Relaxed structures from a DFT study of interstitial O near the interface of SiO2 on Si3N4

They can include metastable forms and reference structures, such as a clean host or a free molecule. Learned potentials proposed many of the starting structures, and made any amorphous part.

A periodic cell (H11N81O76Si97, charge -2), relaxed in r2SCAN:
265
Lattice="11.3 0 0 0 11.3 0 0.0291 0.0511 25.4063" pbc="T T T"
O 8.44 8.868 0.04
O 6.309 10.155 0.142
Si 6.889 8.636 0.247
N 1.806 6.484 0.335
Si 3.219 9.737 0.29
O 9.011 5.9 0.399
N 10.734 7.888 0.444
O 10.531 10.618 0.37
Si 9.635 2.26 0.687
O 5.006 5.945 0.797
N 4.197 8.377 0.813
N 1.684 9.276 0.876
O 11.08 2.959 0.962
Si 1.156 2.032 1.059
Si 6.136 4.82 1.073
N 3.78 11.157 1.084
N 8.301 3.103 1.288
Si 3.487 3.848 1.316
Si 5.511 10.923 1.279
Si 10.024 6.639 1.411
N 6.269 1.05 1.622
O 2.561 2.561 1.674
N 5.096 3.53 1.723
N 6.632 7.981 1.841
N 9.267 0.885 1.856
Si 10.631 11.147 1.917
N 11.218 5.524 2.005
Si 1.539 6.148 1.95
Si 7.777 1.607 2.08
N 0.687 0.905 2.237
N 2.728 4.979 2.335
N 7.114 5.296 2.435
Si 5.033 8.427 2.368
Si 1.311 9.2 2.565
Si 5.52 2.174 2.721
Si 8.04 3.907 2.793
N 5.207 10.067 2.803
N 9.158 7.121 2.909
H 10.28 9.064 2.946
N 10.994 9.783 2.881
Si 3.758 11.029 2.875
Si 7.401 6.94 2.951
N 1.484 7.552 3.074
N 7.076 2.565 3.414
Si 10.987 4.628 3.448
H 3.625 6.899 3.466
N 2.387 10.194 3.507
N 4.306 1.278 3.628
N 9.497 3.858 3.728
N 4.406 7.497 3.688
Si 0.714 1.712 3.838
N 0.886 3.442 3.75
Si 2.393 4.255 3.843
H 9.722 1.855 4.074
N 10.468 1.298 4.457
Si 9.662 6.723 4.54
N 11.166 6.002 4.647
N 6.829 7.382 4.588
N 2.424 5.678 4.732
Si 1.346 6.927 4.717
N 1.96 1.15 4.913
N 3.441 3.53 4.989
Si 3.527 1.867 5.102
N 8.446 5.552 5.126
Si 1.892 10.72 5.09
H 7.411 2.463 5.197
Si 5.243 7.213 5.156
Si 9.034 4.013 5.446
N 0.325 10.411 5.663
Si 10.277 0.31 5.777
Si 7.787 6.843 5.928
N 9.267 7.778 5.853
N 8.064 2.704 5.953
Si 3.311 4.99 5.96
N 4.872 5.665 6.019
N 1.847 7.705 6.208
N 3.072 10.14 6.228
N 8.91 10.683 6.266
H 10.875 4.964 6.355
H 5.551 10.677 6.393
N 10.191 4.27 6.636
N 5.062 8.275 6.554
N 4.18 1.533 6.677
Si 3.35 8.52 6.796
Si 9.288 9.086 6.892
Si 4.283 11.128 6.956
N 10.731 0.849 7.309
N 2.273 5.165 7.364
Si 5.796 5.266 7.432
N 7.005 6.551 7.404
Si 0.357 10.637 7.369
Si 7.469 2.48 7.544
N 6.065 3.538 7.643
Si 1.818 6.79 7.734
N 7.689 9.159 7.741
Si 7.976 10.895 7.75
N 6.792 0.866 7.907
Si 6.322 8.133 7.859
N 10.752 9.287 7.936
N 1.633 0.206 8.13
Si 4.672 2.548 8.086
Si 10.254 3.779 8.234
N 0.588 3.147 8.266
N 3.162 7.677 8.318
Si 0.529 1.484 8.412
N 8.925 2.703 8.501
Si 1.954 4.06 8.627
N 4.214 10.836 8.681
N 4.901 5.533 8.843
N 3.263 3.086 8.873
N 0.566 6.947 8.922
Si 5.657 0.367 9.23
N 8.871 11.162 9.189
Si 0.229 8.604 9.287
Si 4.288 7.002 9.444
Si 2.589 10.959 9.425
N 5.604 8.141 9.46
Si 9.399 1.458 9.599
N 10.212 4.849 9.568
H 5.255 4.966 9.606
N 5.092 1.856 9.702
N 1.682 9.541 9.843
N 11.083 1.26 9.969
H 9.36 4.832 10.109
N 1.695 4.829 10.152
Si 0.233 5.736 10.195
N 6.46 10.64 10.28
Si 3.555 2.286 10.415
N 2.406 0.982 10.646
Si 8.041 11.173 10.683
Si 5.842 9.14 10.844
N 10.884 8.692 10.867
N 8.428 1.575 10.986
N 3.854 6.475 11.026
H 8.789 7.049 10.957
Si 0.635 0.851 11.384
Si 2.906 5.007 11.357
Si 1.161 9.206 11.45
N 3.627 3.45 11.709
Si 9.943 7.539 11.727
N 11.135 6.248 11.815
O 7.027 8.737 11.904
N 4.437 9.18 11.895
N 8.688 10.747 12.231
Si 3.736 7.636 12.303
N 2.007 7.978 12.325
N 0.966 10.67 12.262
Si 9.069 1.158 12.505
N 10.772 1.574 12.596
O 2.189 5.395 12.769
O 5.53 4.725 12.882
Si 1.121 6.611 12.927
Si 7.422 9.918 13.005
N 6.077 11.052 13.013
Si 4.485 3.509 13.272
N 9.537 8.151 13.258
Si 4.593 10.248 13.319
H 10.157 8.905 13.537
O 3.277 11.19 13.488
O 5.402 2.23 13.581
O 8.021 1.622 13.676
N 4.604 7.051 13.726
O 7.39 6.711 13.808
Si 1.73 10.748 13.797
Si 5.939 5.941 13.875
Si 6.488 1.122 13.963
Si 0.1 1.842 14.155
O 1.211 3 14.181
O 0.807 6.915 14.482
Si 8.352 7.882 14.473
O 0.864 0.493 14.628
O 3.57 3.702 14.625
O 1.679 9.374 14.575
N 7.526 9.398 14.635
N 4.814 9.528 14.888
O 10.225 2.162 15.181
Si 4.475 7.895 15.246
O 6.097 5.114 15.262
O 6.369 0.493 15.463
Si 2.225 3.21 15.461
Si 1.523 8.037 15.474
Si 6.256 10.151 15.651
O 3.026 7.549 15.835
O 9.096 7.646 15.846
O 2.438 1.796 16.253
O 5.633 7.36 16.277
O 1.464 4.304 16.438
Si 6.301 5.904 16.665
Si 10.227 2.009 16.799
O 0.743 8.326 16.794
O 10.528 5.882 16.953
O 8.746 1.508 17.14
O 7.816 5.954 17.181
Si 9.226 6.814 17.237
O 6.133 9.921 17.248
O 0.111 1.063 17.263
Si 1.692 0.77 17.417
Si 0.176 4.672 17.428
O 10.444 3.436 17.483
O 1.92 10.489 17.5
O 5.44 5.081 17.717
Si 1.05 9.046 18.291
O 4.684 2.753 18.404
Si 7.984 1.756 18.533
O 9.173 7.718 18.538
O 7.275 3.218 18.552
O 6.855 0.662 18.685
O 2.282 1.528 18.749
Si 5.805 3.878 18.726
O 11.037 10.008 18.738
Si 5.864 10.716 18.656
O 4.416 0.113 18.825
O 0.678 4.931 18.92
O 0.215 7.794 19.14
O 2.482 8.511 19.106
Si 3.835 1.588 19.158
Si 10.192 8.765 19.498
O 9.058 1.526 19.707
O 8.74 9.632 19.9
O 6.138 9.794 19.954
O 5.784 4.607 20.165
O 3.964 6.609 20.231
Si 2.588 7.521 20.393
Si 0.823 4.979 20.515
O 3.952 2.071 20.706
O 1.851 3.75 20.81
O 1.522 6.375 20.948
Si 7.504 9.843 20.858
Si 4.899 5.609 21.081
Si 8.982 1.025 21.244
O 10.616 8.828 21.171
O 10.716 4.602 21.327
O 7.684 0.061 21.522
Si 3.184 3.221 21.533
O 10.277 0.197 21.718
O 2.879 8.487 21.708
O 8.961 2.479 22.008
O 4.049 4.529 21.967
O 5.879 6.471 22.027
O 7.301 8.74 22.064
Si 10.843 10.045 22.159
Si 10.072 3.581 22.442
O 1.128 10.351 22.464
O 2.73 2.466 22.878
Si 6.864 7.417 22.874
Si 2.181 9.229 22.933
O 11.296 2.682 22.999
O 8.155 6.524 23.322
O 10.127 9.56 23.553
Si 1.422 2.931 23.664
O 9.372 4.332 23.724
O 1.454 4.615 23.763
O 1.281 8.154 23.781
O 3.695 6.56 24
O 3.236 9.814 24.061
Si 8.366 5.372 24.441
N 6.146 7.787 24.407
Si 2.551 5.517 24.556
H 9.55 1.807 24.73
O 1.49 1.881 24.913
O 6.94 4.781 25.022
Si 4.723 7.183 25.12
Si 9.976 9.31 25.109
O 3.379 4.262 25.18
Si 1.082 8.003 25.361

A periodic cell (H11N81O76Si97, charge -2), relaxed in r2SCAN:
265
Lattice="11.3 0 0 0 11.3 0 0.0291 0.0511 25.4063" pbc="T T T"
Si 6.852 8.638 0.228
O 6.295 10.167 0.169
Si 3.169 9.79 0.328
O 10.459 10.589 0.337
O 8.897 5.979 0.355
N 1.776 6.494 0.357
N 10.712 7.871 0.412
Si 9.611 2.255 0.707
N 4.15 8.412 0.844
O 4.937 5.982 0.875
N 1.642 9.29 0.912
O 11.067 2.937 0.963
Si 1.137 2.002 1.08
Si 6.049 4.842 1.141
N 3.757 11.183 1.148
N 8.288 3.108 1.31
Si 5.487 10.928 1.306
Si 3.432 3.838 1.352
Si 9.975 6.635 1.374
N 6.241 1.063 1.639
O 2.525 2.542 1.722
N 5.038 3.541 1.786
N 6.617 7.989 1.832
N 9.238 0.874 1.864
Si 10.589 11.118 1.893
N 11.16 5.515 1.985
Si 1.485 6.152 1.96
Si 7.753 1.611 2.094
N 0.649 0.875 2.242
N 2.664 4.974 2.356
Si 5.014 8.434 2.376
N 7.078 5.3 2.465
Si 1.278 9.198 2.587
Si 5.492 2.174 2.751
Si 8.011 3.91 2.81
N 5.203 10.066 2.834
Si 7.381 6.95 2.949
N 9.136 7.12 2.895
H 10.245 9.045 2.948
N 10.95 9.772 2.881
Si 3.748 11.021 2.914
N 1.448 7.548 3.095
N 7.053 2.567 3.434
Si 10.959 4.616 3.436
H 3.62 6.889 3.47
N 2.368 10.181 3.531
N 4.295 1.268 3.665
N 9.475 3.849 3.736
N 4.396 7.492 3.697
Si 0.69 1.696 3.842
N 0.853 3.43 3.763
Si 2.354 4.251 3.868
H 9.695 1.824 4.08
N 10.452 1.29 4.475
Si 9.65 6.718 4.522
N 11.151 5.99 4.637
N 6.825 7.392 4.592
Si 1.33 6.922 4.733
N 2.409 5.676 4.755
N 1.939 1.143 4.926
N 3.412 3.525 5.008
Si 3.507 1.862 5.118
N 8.436 5.549 5.123
Si 1.886 10.711 5.106
H 7.421 2.459 5.205
Si 5.24 7.209 5.159
Si 9.035 4.016 5.456
N 0.322 10.393 5.679
Si 10.282 0.297 5.787
N 9.271 7.772 5.847
Si 7.787 6.843 5.924
N 8.078 2.698 5.962
Si 3.309 4.988 5.97
N 4.874 5.658 6.021
N 1.842 7.7 6.23
N 3.079 10.132 6.236
N 8.92 10.669 6.272
H 10.855 4.996 6.368
H 5.566 10.668 6.385
N 5.064 8.267 6.564
N 4.186 1.521 6.681
N 10.179 4.297 6.658
Si 3.352 8.514 6.807
Si 9.298 9.071 6.894
Si 4.299 11.116 6.952
N 10.74 0.839 7.32
N 2.284 5.166 7.381
Si 5.803 5.259 7.43
N 7.011 6.544 7.402
Si 0.361 10.624 7.384
Si 7.486 2.475 7.55
N 6.079 3.531 7.642
N 7.699 9.148 7.745
Si 7.989 10.882 7.749
Si 1.828 6.786 7.754
N 6.811 0.856 7.908
Si 6.332 8.124 7.858
N 10.758 9.273 7.956
N 1.65 0.196 8.127
Si 4.689 2.536 8.074
Si 10.265 3.784 8.247
N 0.6 3.146 8.266
N 3.175 7.673 8.336
Si 0.552 1.482 8.404
N 8.944 2.699 8.507
Si 1.969 4.054 8.633
N 4.238 10.822 8.681
N 4.914 5.526 8.848
N 3.279 3.076 8.86
N 0.58 6.938 8.95
Si 5.681 0.352 9.228
N 8.894 11.15 9.181
Si 0.238 8.595 9.308
Si 2.612 10.952 9.418
Si 4.312 6.999 9.451
N 5.632 8.131 9.467
Si 9.436 1.441 9.583
N 10.233 4.84 9.6
H 5.275 4.96 9.607
N 5.116 1.844 9.689
N 1.698 9.537 9.846
N 11.118 1.245 9.963
N 1.723 4.822 10.165
H 9.401 4.774 10.168
Si 0.256 5.726 10.22
N 6.493 10.631 10.283
Si 3.59 2.287 10.396
N 2.441 0.983 10.642
Si 8.079 11.167 10.678
Si 5.894 9.124 10.847
N 10.916 8.678 10.902
N 8.48 1.562 10.982
N 3.902 6.473 11.044
H 8.818 7.036 11.052
Si 0.686 0.843 11.372
Si 2.949 5.01 11.35
Si 1.203 9.193 11.457
N 3.716 3.477 11.662
Si 9.989 7.53 11.789
N 11.177 6.235 11.854
O 7.084 8.722 11.912
N 4.498 9.161 11.91
N 8.755 10.729 12.216
Si 3.79 7.626 12.327
N 2.057 7.965 12.33
N 1.033 10.661 12.261
Si 9.143 1.144 12.49
N 10.845 1.55 12.588
O 2.244 5.381 12.777
O 5.641 4.757 12.922
Si 1.181 6.598 12.94
Si 7.49 9.914 12.998
N 6.151 11.042 12.998
Si 4.588 3.516 13.197
N 9.621 8.145 13.34
Si 4.668 10.251 13.302
O 3.371 11.217 13.446
O 5.501 2.231 13.455
O 8.086 1.631 13.638
H 10.228 8.926 13.574
N 4.651 7.053 13.779
Si 1.835 10.76 13.767
Si 6.562 1.136 13.91
Si 6.009 5.958 13.95
O 7.459 6.754 13.933
Si 0.143 1.796 14.167
O 1.17 3.032 14.234
O 3.65 3.64 14.512
O 0.907 6.924 14.507
O 1.008 0.5 14.63
Si 8.427 7.944 14.562
O 1.824 9.385 14.558
N 7.594 9.452 14.648
N 4.878 9.56 14.885
O 10.191 1.825 15.153
Si 4.549 7.933 15.281
O 6.421 0.553 15.43
Si 2.306 3.297 15.401
O 6.172 5.147 15.353
Si 1.609 8.061 15.461
Si 6.31 10.214 15.63
O 3.102 7.648 15.931
O 9.137 7.83 15.991
O 2.466 1.881 16.241
O 5.736 7.427 16.301
O 1.893 4.487 16.376
O 10.942 3.725 16.644
Si 10.345 2.284 16.712
Si 6.428 5.986 16.722
O 0.732 8.508 16.711
O 10.742 6.06 16.927
O 7.959 6.051 17.241
O 6.161 10.013 17.234
O 8.869 2.11 17.308
Si 9.409 6.836 17.254
Si 1.681 1.045 17.431
O 0.087 1.259 17.422
Si 0.585 4.94 17.419
O 1.896 10.72 17.523
O 5.602 5.252 17.85
Si 1.103 9.386 18.039
O 1.7 6.058 18.107
O 4.712 2.929 18.387
O 7 0.758 18.546
Si 5.911 10.892 18.594
O 4.48 0.327 18.741
Si 8.047 1.958 18.665
O 9.594 7.567 18.703
O 10.965 9.81 18.67
O 2.314 1.696 18.768
O 7.256 3.344 18.923
Si 5.793 4.034 18.879
O 0.049 4.367 18.916
Si 3.872 1.774 19.149
O 1.906 8.441 19.087
Si 2.077 6.84 19.454
Si 9.951 8.903 19.557
O 9.061 1.533 19.84
O 8.537 9.624 19.829
O 6.043 9.957 19.91
O 3.597 6.475 19.962
O 5.571 4.719 20.302
Si 0.44 4.71 20.429
O 1.017 6.234 20.577
O 3.929 2.245 20.698
O 1.621 3.659 20.81
Si 7.329 9.856 20.886
Si 4.556 5.755 21.046
O 10.629 8.772 21.028
Si 8.951 0.949 21.343
O 10.438 4.443 21.403
Si 3.01 3.289 21.526
O 7.635 11.308 21.578
O 10.246 0.052 21.669
O 3.245 8.528 21.848
O 5.544 6.662 21.942
O 3.712 4.69 21.959
O 7.199 8.696 22.01
Si 10.919 9.946 22.134
O 8.857 2.304 22.231
O 1.175 10.251 22.355
Si 9.921 3.474 22.595
Si 6.644 7.403 22.839
O 2.634 2.478 22.858
Si 2.356 9.21 22.888
O 11.204 2.65 23.123
O 7.888 6.396 23.226
O 10.159 9.441 23.485
Si 1.363 2.92 23.717
O 9.225 4.289 23.821
O 1.381 4.597 23.829
O 1.347 8.197 23.795
O 3.665 6.52 24.052
O 3.175 9.982 24.141
N 6.058 7.796 24.415
Si 8.205 5.371 24.451
Si 2.504 5.504 24.589
H 9.506 1.782 24.762
O 1.502 1.85 24.942
O 6.819 4.764 25.083
Si 9.951 9.266 25.059
O 3.332 4.24 25.214
Si 4.646 7.199 25.166
O 8.422 8.894 25.321
Si 1.081 8.026 25.35

A periodic cell (H11N81O76Si97), relaxed in r2SCAN:
265
Lattice="11.3 0 0 0 11.3 0 0.0291 0.0511 25.4063" pbc="T T T"
O 6.296 10.123 0.128
Si 6.864 8.602 0.235
N 1.788 6.44 0.33
Si 3.211 9.711 0.297
O 10.499 10.569 0.328
O 8.996 5.876 0.383
N 10.717 7.844 0.432
Si 9.634 2.233 0.684
O 4.983 5.907 0.792
N 4.182 8.345 0.803
O 11.09 2.924 0.926
N 1.671 9.248 0.865
Si 1.156 1.989 1.065
Si 6.117 4.788 1.087
N 3.773 11.129 1.078
N 8.306 3.083 1.284
Si 3.477 3.808 1.327
Si 5.507 10.898 1.273
Si 10.009 6.6 1.415
N 6.266 1.025 1.611
O 2.556 2.518 1.684
N 5.087 3.498 1.729
N 9.261 0.852 1.828
N 6.624 7.948 1.822
Si 10.617 11.109 1.89
N 11.206 5.491 2
Si 1.528 6.113 1.955
Si 7.775 1.582 2.07
N 0.673 0.863 2.226
N 2.717 4.947 2.333
N 7.106 5.271 2.433
Si 5.027 8.399 2.364
Si 1.304 9.177 2.566
Si 5.52 2.141 2.724
Si 8.037 3.881 2.792
N 5.204 10.039 2.791
N 9.15 7.1 2.899
H 10.271 9.029 2.938
N 10.981 9.75 2.856
Si 3.756 11.004 2.879
Si 7.394 6.915 2.951
N 1.48 7.527 3.061
N 7.078 2.534 3.406
Si 10.979 4.608 3.455
H 3.628 6.865 3.468
N 2.382 10.169 3.506
N 4.308 1.25 3.632
N 0.877 3.418 3.745
N 9.488 3.842 3.73
N 4.402 7.475 3.684
Si 0.705 1.688 3.833
Si 2.384 4.232 3.849
H 9.717 1.858 4.084
N 10.458 1.277 4.443
Si 9.66 6.718 4.539
N 11.164 5.993 4.639
N 6.828 7.377 4.579
N 2.418 5.661 4.727
Si 1.347 6.914 4.714
N 1.959 1.135 4.902
N 3.438 3.517 4.991
Si 3.525 1.853 5.104
N 8.443 5.552 5.119
Si 1.892 10.708 5.091
H 7.408 2.451 5.198
Si 5.245 7.206 5.155
Si 9.026 4.012 5.446
N 0.326 10.406 5.667
Si 10.277 0.306 5.776
N 9.269 7.78 5.85
Si 7.788 6.844 5.924
N 8.059 2.703 5.953
Si 3.312 4.985 5.957
N 4.87 5.664 6.02
N 1.857 7.703 6.197
N 3.076 10.146 6.232
H 10.874 4.967 6.337
N 8.915 10.683 6.275
H 5.556 10.672 6.421
N 10.19 4.275 6.626
N 5.07 8.275 6.55
N 4.179 1.533 6.683
Si 3.359 8.526 6.785
Si 9.296 9.086 6.896
Si 4.285 11.131 6.97
N 10.739 0.857 7.303
N 2.28 5.178 7.366
Si 5.794 5.275 7.436
N 7.008 6.556 7.402
Si 0.364 10.646 7.372
Si 7.467 2.49 7.544
N 6.064 3.548 7.647
Si 1.827 6.803 7.731
N 7.703 9.164 7.757
Si 7.986 10.901 7.757
N 6.798 0.873 7.918
Si 6.335 8.14 7.855
N 10.763 9.298 7.95
N 1.635 0.216 8.147
Si 4.676 2.554 8.082
Si 10.255 3.796 8.224
N 0.59 3.163 8.259
N 3.164 7.702 8.317
Si 0.531 1.501 8.402
N 8.926 2.723 8.494
Si 1.956 4.07 8.621
N 4.219 10.851 8.701
N 3.268 3.098 8.873
N 4.902 5.555 8.852
N 0.583 6.968 8.934
Si 5.666 0.381 9.24
N 8.883 11.184 9.196
Si 0.242 8.622 9.302
Si 4.296 7.034 9.437
Si 2.598 10.982 9.441
N 5.623 8.158 9.466
Si 9.403 1.488 9.591
N 10.214 4.867 9.561
H 5.273 4.999 9.616
N 5.101 1.872 9.709
N 1.695 9.564 9.879
N 11.086 1.294 9.966
H 9.349 4.87 10.083
N 1.695 4.837 10.152
Si 0.233 5.751 10.183
N 6.475 10.664 10.302
Si 3.572 2.317 10.413
N 2.416 1.017 10.674
Si 8.057 11.207 10.686
Si 5.877 9.152 10.845
N 10.889 8.714 10.886
N 8.432 1.613 10.982
N 3.84 6.524 11.025
H 8.773 7.08 11.03
Si 2.912 5.049 11.332
Si 0.642 0.905 11.374
Si 1.151 9.253 11.474
N 3.68 3.515 11.695
N 11.146 6.274 11.807
Si 9.954 7.567 11.755
O 7.055 8.777 11.939
N 4.477 9.188 11.906
N 8.713 10.802 12.246
Si 3.747 7.665 12.313
N 0.906 10.723 12.275
N 2.019 8.057 12.419
Si 9.074 1.224 12.501
N 10.779 1.67 12.593
O 2.208 5.453 12.75
O 5.659 4.779 12.9
Si 1.121 6.641 12.906
Si 7.446 9.981 13.01
N 6.083 11.105 13.038
Si 4.547 3.607 13.229
N 9.617 8.178 13.319
Si 4.622 10.248 13.316
H 10.205 8.981 13.525
O 3.235 11.049 13.537
O 5.37 2.291 13.648
O 8.021 1.693 13.676
N 4.635 7.069 13.749
Si 1.653 10.785 13.804
Si 6.005 6.001 13.908
O 7.448 6.795 13.911
Si 6.49 1.188 13.973
Si 0.14 2.023 14.107
O 1.102 3.319 14.17
O 3.585 3.948 14.533
O 0.764 6.886 14.476
Si 8.425 7.971 14.527
O 1.065 0.766 14.554
O 1.236 9.489 14.664
N 7.606 9.484 14.654
N 4.895 9.556 14.889
O 10.289 2.192 15.211
Si 4.477 7.953 15.234
Si 2.21 3.593 15.339
O 6.163 5.197 15.321
Si 1.418 8.062 15.4
O 6.402 0.557 15.485
Si 6.316 10.21 15.632
O 2.962 7.76 15.725
O 9.115 7.764 15.975
O 2.428 2.224 16.19
O 1.539 4.656 16.415
O 5.504 7.39 16.378
Si 6.256 5.983 16.727
O 2.429 10.906 16.748
Si 10.358 1.968 16.805
O 10.393 5.73 16.889
O 0.732 8.139 16.857
O 0.211 0.902 17.19
Si 1.818 1.096 17.184
O 8.876 1.544 17.209
O 6.228 9.933 17.234
Si 9.238 6.789 17.258
Si 0.24 4.736 17.432
O 7.742 6.156 17.352
O 10.816 3.307 17.554
O 5.455 5.091 17.769
O 2.393 10.06 17.942
Si 1.19 8.952 18.183
O 4.749 2.746 18.389
O 2.339 1.539 18.644
Si 8.043 1.77 18.564
O 7.333 3.231 18.565
Si 5.906 10.735 18.611
O 6.931 0.652 18.699
Si 5.851 3.873 18.741
O 9.623 7.476 18.688
O 11.119 9.608 18.747
O 4.469 0.135 18.758
O 0.597 5.149 18.951
Si 3.884 1.589 19.116
O 1.916 8.006 19.27
Si 9.974 8.802 19.57
O 9.082 1.502 19.764
O 8.585 9.579 19.792
O 6.065 9.788 19.924
O 5.796 4.546 20.204
O 3.832 6.422 20.272
Si 0.727 4.86 20.544
Si 2.481 7.269 20.597
O 3.927 2.013 20.671
O 1.829 3.681 20.695
Si 7.38 9.798 20.869
Si 4.866 5.495 21.125
O 10.603 8.685 21.074
O 1.336 6.247 21.15
Si 8.963 0.943 21.278
O 10.625 4.423 21.288
Si 3.125 3.135 21.504
O 7.659 11.278 21.52
O 10.242 11.316 21.616
O 2.877 8.37 21.729
O 4.007 4.414 21.982
O 5.805 6.439 22.018
O 7.274 8.644 22.002
O 8.924 2.334 22.111
Si 10.847 9.914 22.14
O 1.131 10.218 22.344
Si 10.022 3.472 22.496
O 2.638 2.361 22.81
Si 6.817 7.346 22.884
O 11.268 2.603 23.026
Si 2.191 9.159 22.955
O 8.11 6.451 23.294
O 10.137 9.433 23.504
Si 1.4 2.863 23.687
O 9.336 4.283 23.725
O 1.448 4.545 23.747
O 1.263 8.114 23.785
O 3.667 6.504 23.992
O 3.222 9.791 24.048
N 6.106 7.755 24.389
Si 8.334 5.327 24.454
Si 2.528 5.458 24.567
H 9.533 1.782 24.727
O 1.512 1.813 24.92
O 6.91 4.745 25.023
Si 4.69 7.14 25.123
Si 9.958 9.247 25.093
O 3.357 4.203 25.182
O 8.437 8.862 25.347
Si 1.07 7.963 25.377
